Relaxed structures: I41/amd Mo2N(001) on P63/mmc AuSn(10-10)

4 cells of Mo2N(001) on 3 of AuSn(10-10), with [100] along [1-210]; the film is strained by +1.9% and −1.6% in the plane and +0.6% along its normal. The learned potential PET-MAD placed the film on the substrate, for up to three pairs of terminations. DFT then relaxed up to 6 Å on each side of the interface, with the rest of the substrate held and the rest of the film rigid, and the same atoms of each slab alone.

The interface (24 Au, 48 Mo, 24 N and 24 Sn atoms), relaxed in r2SCAN+rVV10:
120
Lattice="4.3343 0 0 0 16.7565 0 0 0 40.32" pbc="T T F"
Sn 0.019 1.395 7.414
Sn 0.019 6.981 7.414
Sn 0.019 12.566 7.414
Au 2.187 2.8 8.557
Au 2.185 5.575 8.565
Au 2.187 8.386 8.557
Au 2.185 11.161 8.565
Au 2.187 13.971 8.557
Au 2.185 16.746 8.565
Sn 0.018 4.188 9.671
Sn 0.018 9.774 9.671
Sn 0.018 15.359 9.671
Sn 2.168 1.397 11.053
Sn 2.168 6.983 11.053
Sn 2.168 12.568 11.053
Au 0 0 12.212
Au 0 2.793 12.212
Au 0 5.585 12.212
Au 0 8.378 12.212
Au 0 11.171 12.212
Au 0 13.964 12.212
Sn 2.167 4.189 13.463
Sn 2.167 9.775 13.463
Sn 2.167 15.36 13.463
Sn 0 1.396 14.714
Sn 0 6.982 14.714
Sn 0 12.567 14.714
Au 2.172 5.576 15.913
Au 2.172 8.387 15.914
Au 2.197 2.767 15.975
Au 2.197 11.196 15.975
Au 2.135 13.983 15.996
Au 2.135 16.737 15.995
Sn 0.023 4.11 17.147
Sn 0.023 9.854 17.148
Sn 4.301 15.36 17.294
Sn 1.591 1.323 18.427
Sn 2.543 6.981 18.366
Sn 1.591 12.64 18.427
Au 3.766 2.708 19.515
Au 0.433 5.525 19.497
Au 0.433 8.438 19.497
Au 3.766 11.255 19.515
Sn 0.555 15.361 20.272
Au 2.686 0.54 20.892
Sn 2.602 4.826 20.928
Sn 2.601 9.137 20.928
Au 2.686 13.424 20.891
N 0.589 2.756 22.704
N 0.589 11.206 22.703
Mo 2.79 2.745 22.816
N 0.543 6.981 22.764
Mo 2.79 11.218 22.817
Mo 0.505 0.677 22.899
Mo 0.496 4.883 22.866
Mo 2.748 6.982 22.86
Mo 0.496 9.08 22.866
Mo 0.506 13.285 22.899
N 0.659 15.359 22.851
Mo 2.855 15.36 22.877
Mo 2.675 0.692 24.641
Mo 2.663 4.873 24.612
Mo 2.663 9.089 24.612
Mo 2.675 13.27 24.641
Mo 0.349 2.795 24.766
Mo 0.339 6.982 24.803
Mo 0.35 11.168 24.766
N 2.54 2.792 24.872
N 2.518 6.981 24.898
N 2.54 11.171 24.872
Mo 0.333 15.36 24.863
N 2.515 15.36 24.9
N 2.561 0.699 26.723
N 2.565 4.886 26.705
N 2.566 9.077 26.705
N 2.562 13.264 26.723
Mo 0.405 0.703 26.762
Mo 0.406 4.884 26.754
Mo 0.406 9.079 26.754
Mo 0.405 13.259 26.762
Mo 2.471 2.79 26.967
Mo 2.479 6.981 26.975
Mo 2.471 11.172 26.967
Mo 2.469 15.359 26.988
Mo 0.298 2.792 28.63
Mo 0.298 6.981 28.63
Mo 0.298 11.171 28.63
Mo 0.298 15.36 28.63
Mo 2.578 0.698 28.803
Mo 2.578 4.887 28.803
Mo 2.578 9.077 28.803
Mo 2.578 13.266 28.803
N 0.438 0.698 28.851
N 0.438 4.887 28.851
N 0.438 9.076 28.851
N 0.438 13.265 28.851
N 0.43 2.789 30.708
N 0.43 6.978 30.708
N 0.43 11.167 30.708
N 0.43 15.356 30.708
Mo 2.549 2.789 30.826
Mo 2.549 6.978 30.826
Mo 2.549 11.168 30.826
Mo 2.549 15.357 30.826
Mo 0.346 0.695 30.957
Mo 0.346 4.884 30.957
Mo 0.346 9.073 30.957
Mo 0.346 13.262 30.957
Mo 2.641 0.694 32.648
Mo 2.641 4.883 32.648
Mo 2.641 9.072 32.648
Mo 2.641 13.261 32.648
Mo 0.294 2.794 32.708
Mo 0.294 6.983 32.708
Mo 0.294 11.172 32.708
Mo 0.294 15.361 32.708
N 2.466 2.784 33
N 2.466 6.973 33
N 2.466 11.162 33
N 2.466 15.351 33

The strained slab of I41/amd Mo2N(001) alone (48 Mo and 24 N atoms), relaxed in r2SCAN+rVV10:
72
Lattice="4.3343 0 0 0 16.7565 0 0 0 24" pbc="T T F"
N 0.467 2.799 6.76
N 0.467 6.988 6.76
N 0.468 11.177 6.76
N 0.467 15.366 6.76
Mo 2.64 2.8 7.069
Mo 2.64 6.989 7.069
Mo 2.64 11.178 7.07
Mo 2.64 15.367 7.069
Mo 0.452 0.704 7.166
Mo 0.452 4.893 7.166
Mo 0.452 9.082 7.166
Mo 0.452 13.271 7.166
Mo 2.609 0.704 8.794
Mo 2.609 4.893 8.794
Mo 2.609 9.083 8.794
Mo 2.609 13.272 8.794
Mo 0.467 2.799 8.936
Mo 0.467 6.988 8.937
Mo 0.467 11.177 8.937
Mo 0.467 15.366 8.937
N 2.631 2.799 9.077
N 2.632 6.988 9.077
N 2.631 11.177 9.077
N 2.631 15.366 9.077
N 2.625 0.704 10.916
N 2.625 4.893 10.916
N 2.625 9.082 10.916
N 2.625 13.272 10.916
Mo 0.458 0.704 10.959
Mo 0.458 4.893 10.959
Mo 0.458 9.083 10.959
Mo 0.458 13.272 10.959
Mo 2.675 2.799 11.176
Mo 2.675 6.988 11.176
Mo 2.675 11.177 11.176
Mo 2.675 15.366 11.176
Mo 0.501 2.799 12.83
Mo 0.501 6.988 12.83
Mo 0.501 11.177 12.83
Mo 0.501 15.366 12.83
Mo 2.782 0.705 13.003
Mo 2.782 4.894 13.003
Mo 2.782 9.083 13.003
Mo 2.782 13.272 13.003
N 0.641 0.704 13.051
N 0.641 4.893 13.051
N 0.641 9.082 13.051
N 0.641 13.272 13.051
N 0.634 2.795 14.908
N 0.634 6.984 14.908
N 0.634 11.174 14.908
N 0.634 15.363 14.908
Mo 2.752 2.796 15.026
Mo 2.752 6.985 15.026
Mo 2.752 11.174 15.026
Mo 2.752 15.363 15.026
Mo 0.55 0.701 15.157
Mo 0.55 4.891 15.157
Mo 0.55 9.08 15.157
Mo 0.55 13.269 15.157
Mo 2.844 0.7 16.848
Mo 2.844 4.889 16.848
Mo 2.844 9.078 16.848
Mo 2.844 13.267 16.848
Mo 0.498 2.8 16.908
Mo 0.498 6.989 16.908
Mo 0.498 11.178 16.908
Mo 0.498 15.367 16.908
N 2.67 2.79 17.2
N 2.67 6.979 17.2
N 2.67 11.168 17.2
N 2.67 15.357 17.2
